Relaxed structures: Pt(001) on ZrO2(001) (tetragonal zirconia structure)

The metal film is strained to fit the substrate, and the learned potential PET-MAD placed it. DFT then relaxed the substrate's upper half and the film's two nearest planes, with the rest of the film rigid.

The substrate's slab alone (40 O and 20 Zr atoms), relaxed in r2SCAN+rVV10:
60
Lattice="3.5935 7.187 0 -7.187 3.5935 0 0 0 28.473" pbc="T T F"
O -5.426 3.592 5.5
O -1.832 3.592 5.5
O 1.761 3.592 5.5
O -1.832 7.185 5.5
O 1.761 7.185 5.5
Zr -3.631 3.592 6.444
Zr -0.037 3.592 6.444
Zr -3.631 7.185 6.444
Zr -0.037 7.185 6.444
Zr 3.556 7.185 6.444
O -0.031 1.795 7.387
O -3.624 5.389 7.387
O -0.031 5.389 7.387
O -3.624 8.982 7.387
O -0.031 8.982 7.387
O -5.412 3.592 8.101
O -1.819 3.592 8.101
O 1.775 3.592 8.101
O -1.819 7.186 8.101
O 1.775 7.186 8.101
Zr -1.796 1.796 9.085
Zr -5.389 5.389 9.085
Zr -1.796 5.389 9.085
Zr 1.798 5.389 9.085
Zr -1.796 8.983 9.085
O -3.594 1.797 10.118
O 0 1.797 10.118
O -3.594 5.39 10.118
O 0 5.39 10.118
O -3.594 8.984 10.118
O -5.391 3.593 10.73
O -1.798 3.593 10.73
O 1.795 3.593 10.73
O -1.798 7.187 10.73
O 1.795 7.187 10.73
Zr -3.595 3.588 11.728
Zr -0.001 3.588 11.728
Zr -3.595 7.181 11.728
Zr -0.001 7.181 11.728
Zr -3.595 10.775 11.728
O -0.005 1.791 12.699
O -3.599 5.385 12.699
O -0.005 5.385 12.699
O -3.599 8.978 12.699
O -0.005 8.978 12.699
O -5.401 3.587 13.439
O -1.808 3.587 13.439
O 1.786 3.587 13.439
O -1.808 7.181 13.439
O 1.786 7.181 13.439
Zr -1.816 1.79 14.374
Zr -5.41 5.384 14.374
Zr -1.816 5.384 14.374
Zr 1.777 5.384 14.374
Zr -1.816 8.977 14.374
O -0.018 1.79 15.314
O -3.611 5.384 15.314
O -0.018 5.384 15.314
O -3.611 8.977 15.314
O -0.018 8.977 15.314

The strained film alone (32 Pt atoms), relaxed in r2SCAN+rVV10:
32
Lattice="3.5935 7.187 0 -7.187 3.5935 0 0 0 28.473" pbc="T T F"
Pt 0.348 1.052 17.73
Pt -3.246 2.848 17.73
Pt -0.551 3.747 17.73
Pt 2.145 4.645 17.73
Pt -4.144 5.543 17.73
Pt -1.449 6.442 17.73
Pt 1.246 7.34 17.73
Pt -2.347 9.137 17.73
Pt -1.448 1.951 19.565
Pt 1.247 2.85 19.565
Pt -5.042 3.748 19.565
Pt -2.347 4.646 19.565
Pt 0.348 5.545 19.565
Pt 3.043 6.443 19.565
Pt -3.245 7.342 19.565
Pt -0.55 8.24 19.565
Pt 0.35 1.055 21.416
Pt -3.244 2.852 21.416
Pt -0.548 3.751 21.416
Pt 2.147 4.649 21.416
Pt -4.142 5.547 21.416
Pt -1.447 6.446 21.416
Pt 1.248 7.344 21.416
Pt -2.345 9.141 21.416
Pt -1.447 1.954 23.378
Pt 1.248 2.852 23.378
Pt -5.04 3.751 23.378
Pt -2.345 4.649 23.378
Pt 0.35 5.547 23.378
Pt 3.045 6.446 23.378
Pt -3.243 7.344 23.378
Pt -0.548 8.242 23.378
